Relaxed structures: P4/nmm WO3(001) on Pnma Sb2S3(100)

3 cells of WO3(001) on 2 of Sb2S3(100), with [110] along [010]; the film is strained by +2.4% and −0.2% in the plane and −1.1% along its normal. The learned potential PET-MAD placed the film on the substrate, for up to three pairs of terminations. DFT then relaxed up to 6 Å on each side of the interface, with the rest of the substrate held and the rest of the film rigid, and the same atoms of each slab alone.

The interface (108 O, 48 S, 32 Sb and 36 W atoms), relaxed in r2SCAN+rVV10:
224
Lattice="-7.6777 0 0 -3.8389 -11.2201 0 0 0 60.48" pbc="T T F"
S -10.566 -9.139 6.7
S -6.727 -9.139 6.7
Sb -8.645 -10.792 7.39
Sb -4.806 -10.792 7.39
S -8.645 -6.275 7.441
S -4.806 -6.275 7.441
S -6.722 -1.448 8.517
S -2.883 -1.448 8.517
Sb -6.726 -7.391 8.628
Sb -2.887 -7.391 8.628
Sb -8.642 -3.622 9.377
Sb -4.803 -3.622 9.377
S -8.642 -9.914 9.66
S -4.803 -9.914 9.66
S -6.724 -4.971 10.412
S -2.885 -4.971 10.412
Sb -6.729 -0.419 10.753
Sb -2.89 -0.419 10.753
S -4.805 -2.197 11.428
S -0.966 -2.197 11.428
S -6.718 -7.751 12.431
S -2.879 -7.751 12.431
Sb -8.637 -5.997 13.083
Sb -4.799 -5.997 13.083
S -8.637 -10.539 13.355
S -4.799 -10.539 13.355
S -6.718 -4.241 14.203
S -2.879 -4.241 14.203
Sb -10.557 -9.272 14.448
Sb -6.718 -9.272 14.448
Sb -4.799 -1.948 15.104
Sb -0.96 -1.948 15.104
S -8.637 -6.979 15.349
S -4.799 -6.979 15.349
S -6.718 -0.681 16.197
S -2.879 -0.681 16.197
Sb -6.718 -5.224 16.469
Sb -2.879 -5.224 16.469
S -8.637 -3.47 17.121
S -4.799 -3.47 17.121
S -10.557 -9.08 18.152
S -6.718 -9.08 18.152
Sb -8.637 -10.834 18.804
Sb -4.799 -10.834 18.804
S -8.637 -6.291 19.076
S -4.799 -6.291 19.076
S -6.718 -1.369 19.925
S -2.879 -1.369 19.925
Sb -6.718 -7.558 20.17
Sb -2.879 -7.558 20.17
Sb -8.637 -3.662 20.825
Sb -4.799 -3.662 20.825
S -8.637 -9.851 21.07
S -4.799 -9.851 21.07
S -6.718 -4.929 21.919
S -2.879 -4.929 21.919
Sb -6.718 -0.387 22.191
Sb -2.879 -0.387 22.191
S -4.799 -2.14 22.843
S -0.96 -2.14 22.843
S -6.75 -7.787 23.853
S -2.896 -7.786 23.853
Sb -8.667 -6.012 24.493
Sb -4.827 -5.977 24.518
S -8.66 -10.575 24.849
S -4.822 -10.528 24.813
S -6.741 -4.27 25.588
S -2.907 -4.268 25.582
Sb -10.582 -9.236 25.891
Sb -6.738 -9.231 25.893
Sb -0.991 -1.761 26.558
S -8.661 -7.029 26.735
S -4.826 -7.014 26.748
Sb -4.827 -1.76 26.652
S -6.77 -0.624 27.781
S -2.887 -0.626 27.789
Sb -6.766 -5.181 27.856
Sb -2.88 -5.176 27.851
S -4.824 -3.579 28.529
S -8.663 -3.429 28.467
O -4.921 -9.021 30.223
O -8.685 -5.488 30.297
O -4.838 -1.384 30.283
W -5.044 -9.035 31.91
W -8.542 -5.303 31.985
W -4.706 -1.546 31.957
O -4.883 -10.948 32.143
O -6.867 -9.034 32.136
O -4.888 -7.109 32.139
O -4.863 -3.473 32.094
O -8.702 -3.39 32.102
O -10.625 -9.03 32.215
O -6.717 -5.279 32.163
O -6.791 -1.554 32.241
O -2.874 -1.571 32.159
O -8.684 -10.86 32.259
O -8.677 -7.209 32.28
O -2.947 -5.3 32.254
W -0.894 -1.556 32.545
W -8.858 -9.038 32.599
W -4.726 -5.288 32.558
O -4.871 -9.034 34.188
O -8.678 -5.282 34.195
O -4.842 -1.573 34.196
O -8.769 -9.041 34.328
O -4.829 -5.274 34.287
O -0.986 -1.57 34.276
W -4.719 -9.04 35.94
W -8.558 -5.301 35.955
W -4.719 -1.56 35.95
O -8.739 -10.908 36.194
O -4.905 -10.905 36.199
O -10.625 -9.041 36.171
O -6.785 -9.032 36.226
O -8.744 -7.165 36.199
O -4.9 -7.168 36.194
O -6.786 -5.301 36.171
O -2.946 -5.292 36.226
O -8.739 -3.428 36.194
O -4.905 -3.425 36.199
O -6.785 -1.552 36.226
O -2.948 -1.561 36.171
W -8.557 -9.04 36.415
W -4.718 -5.3 36.415
W -0.879 -1.56 36.415
O -4.852 -9.032 38.09
O -8.691 -5.292 38.09
O -4.852 -1.552 38.09
O -8.681 -9.035 38.183
O -4.842 -5.295 38.183
O -1.003 -1.555 38.183
W -4.72 -9.04 39.856
W -8.559 -5.3 39.856
W -4.72 -1.56 39.856
O -8.739 -10.908 40.073
O -4.905 -10.905 40.078
O -10.625 -9.041 40.05
O -6.785 -9.032 40.105
O -8.744 -7.165 40.078
O -4.9 -7.168 40.073
O -6.786 -5.301 40.05
O -2.946 -5.292 40.105
O -8.739 -3.428 40.073
O -4.905 -3.425 40.078
O -6.785 -1.552 40.105
O -2.948 -1.561 40.05
W -8.557 -9.04 40.294
W -4.718 -5.3 40.294
W -0.879 -1.56 40.294
O -4.852 -9.032 41.969
O -8.691 -5.292 41.969
O -4.852 -1.552 41.969
O -8.681 -9.035 42.062
O -4.842 -5.295 42.062
O -1.003 -1.555 42.062
W -4.72 -9.04 43.735
W -8.559 -5.3 43.735
W -4.72 -1.56 43.735
O -10.625 -9.041 43.929
O -6.786 -5.301 43.929
O -2.948 -1.561 43.929
O -8.739 -10.908 43.952
O -4.905 -10.905 43.957
O -6.785 -9.032 43.985
O -8.744 -7.165 43.957
O -4.9 -7.168 43.952
O -2.946 -5.292 43.985
O -8.739 -3.428 43.952
O -4.905 -3.425 43.957
O -6.785 -1.552 43.985
W -8.557 -9.04 44.174
W -4.718 -5.3 44.174
W -0.879 -1.56 44.174
O -4.852 -9.032 45.848
O -8.691 -5.292 45.848
O -4.852 -1.552 45.848
O -8.681 -9.035 45.942
O -4.842 -5.295 45.942
O -1.003 -1.555 45.942
W -4.72 -9.04 47.615
W -8.559 -5.3 47.615
W -4.72 -1.56 47.615
O -8.739 -10.908 47.831
O -4.905 -10.905 47.836
O -10.625 -9.041 47.809
O -8.744 -7.165 47.836
O -4.9 -7.168 47.831
O -6.786 -5.301 47.809
O -8.739 -3.428 47.831
O -4.905 -3.425 47.836
O -2.948 -1.561 47.809
O -6.785 -9.032 47.864
O -2.946 -5.292 47.864
O -6.785 -1.552 47.864
W -8.557 -9.04 48.053
W -4.718 -5.3 48.053
W -0.879 -1.56 48.053
O -4.87 -9.034 49.735
O -8.709 -5.294 49.735
O -4.87 -1.554 49.735
O -8.704 -9.035 49.815
O -4.865 -5.295 49.815
O -1.026 -1.555 49.815
W -4.79 -9.036 51.458
W -8.629 -5.296 51.458
W -4.79 -1.556 51.458
O -10.702 -9.036 51.806
O -6.863 -5.295 51.806
O -3.024 -1.555 51.806
O -8.774 -10.952 51.872
O -4.935 -10.861 51.867
O -6.784 -9.039 51.879
O -4.935 -7.212 51.872
O -8.774 -7.121 51.867
O -2.945 -5.299 51.879
O -8.774 -3.472 51.872
O -4.935 -3.381 51.867
O -6.784 -1.558 51.879
W -8.606 -9.035 52.095
W -4.768 -5.295 52.095
W -0.929 -1.555 52.095
O -8.731 -9.035 53.778
O -4.892 -5.295 53.778
O -1.053 -1.555 53.778

The strained slab of P4/nmm WO3(001) alone (108 O and 36 W atoms), relaxed in r2SCAN+rVV10:
144
Lattice="-7.6777 0 0 -3.8389 -11.2201 0 0 0 38.4" pbc="T T F"
O -4.938 -9.025 7.481
O -8.707 -5.289 7.47
O -4.867 -1.542 7.47
W -5.079 -9.028 9.163
W -8.572 -5.289 9.152
W -4.733 -1.547 9.151
O -4.924 -10.945 9.39
O -8.726 -10.85 9.389
O -6.9 -9.028 9.374
O -8.726 -7.206 9.384
O -4.924 -7.111 9.395
O -6.749 -5.281 9.365
O -4.904 -3.463 9.381
O -8.743 -3.374 9.386
O -2.91 -1.556 9.365
O -10.664 -9.027 9.475
O -2.985 -5.296 9.463
O -6.824 -1.54 9.463
W -8.89 -9.027 9.799
W -4.757 -5.287 9.793
W -0.918 -1.548 9.793
O -4.898 -9.031 11.425
O -8.698 -5.292 11.422
O -4.859 -1.551 11.422
O -8.775 -9.024 11.525
O -4.852 -5.28 11.52
O -1.012 -1.549 11.52
W -4.74 -9.033 13.179
W -8.577 -5.293 13.176
W -4.739 -1.553 13.176
O -8.758 -10.901 13.425
O -4.925 -10.897 13.43
O -10.645 -9.034 13.403
O -8.764 -7.157 13.43
O -4.92 -7.161 13.425
O -6.806 -5.294 13.403
O -8.758 -3.421 13.425
O -4.925 -3.417 13.43
O -2.967 -1.554 13.403
O -6.805 -9.025 13.458
O -2.966 -5.285 13.458
O -6.805 -1.544 13.458
W -8.577 -9.033 13.647
W -4.738 -5.293 13.647
W -0.899 -1.553 13.647
O -4.872 -9.025 15.322
O -8.711 -5.285 15.322
O -4.872 -1.545 15.322
O -8.701 -9.028 15.415
O -4.862 -5.288 15.415
O -1.023 -1.548 15.415
W -4.74 -9.033 17.088
W -8.579 -5.293 17.088
W -4.74 -1.553 17.088
O -8.758 -10.901 17.304
O -4.925 -10.897 17.309
O -10.645 -9.034 17.282
O -6.805 -9.025 17.337
O -8.764 -7.157 17.309
O -4.92 -7.161 17.304
O -6.806 -5.294 17.282
O -2.966 -5.285 17.337
O -8.758 -3.421 17.304
O -4.925 -3.417 17.309
O -2.967 -1.554 17.282
O -6.805 -1.544 17.337
W -8.577 -9.033 17.526
W -4.738 -5.293 17.526
W -0.899 -1.553 17.526
O -4.872 -9.025 19.201
O -8.711 -5.285 19.201
O -4.872 -1.545 19.201
O -8.701 -9.028 19.294
O -4.862 -5.288 19.294
O -1.023 -1.548 19.294
W -4.74 -9.033 20.967
W -8.579 -5.293 20.967
W -4.74 -1.553 20.967
O -8.758 -10.901 21.183
O -4.925 -10.897 21.188
O -10.645 -9.034 21.161
O -6.805 -9.025 21.216
O -8.764 -7.157 21.188
O -4.92 -7.161 21.183
O -6.806 -5.294 21.161
O -2.966 -5.285 21.216
O -8.758 -3.421 21.183
O -4.925 -3.417 21.188
O -2.967 -1.554 21.161
O -6.805 -1.544 21.216
W -8.577 -9.033 21.405
W -4.738 -5.293 21.405
W -0.899 -1.553 21.405
O -4.872 -9.025 23.08
O -8.711 -5.285 23.08
O -4.872 -1.545 23.08
O -8.701 -9.028 23.173
O -4.862 -5.288 23.173
O -1.023 -1.548 23.173
W -4.74 -9.033 24.846
W -8.579 -5.293 24.846
W -4.74 -1.553 24.846
O -10.645 -9.034 25.04
O -6.806 -5.294 25.04
O -2.967 -1.554 25.04
O -8.758 -10.901 25.062
O -4.925 -10.897 25.067
O -6.805 -9.025 25.095
O -8.764 -7.157 25.067
O -4.92 -7.161 25.062
O -2.966 -5.285 25.095
O -8.758 -3.421 25.062
O -4.925 -3.417 25.067
O -6.805 -1.544 25.095
W -8.577 -9.033 25.284
W -4.738 -5.293 25.284
W -0.899 -1.553 25.284
O -8.723 -9.028 27.046
O -4.89 -9.027 26.966
O -8.728 -5.287 26.966
O -4.885 -5.288 27.046
O -4.89 -1.547 26.966
O -1.046 -1.548 27.046
W -4.81 -9.028 28.69
W -8.649 -5.288 28.69
W -4.81 -1.548 28.69
O -10.722 -9.028 29.038
O -6.883 -5.288 29.038
O -3.044 -1.548 29.038
O -8.793 -10.945 29.103
O -4.955 -10.854 29.098
O -6.804 -9.031 29.11
O -4.955 -7.205 29.103
O -8.794 -7.114 29.098
O -2.965 -5.291 29.11
O -8.793 -3.465 29.103
O -4.955 -3.374 29.098
O -6.804 -1.551 29.11
W -8.626 -9.028 29.326
W -4.787 -5.288 29.326
W -0.949 -1.548 29.326
O -8.751 -9.028 31.009
O -4.912 -5.288 31.009
O -1.073 -1.548 31.009
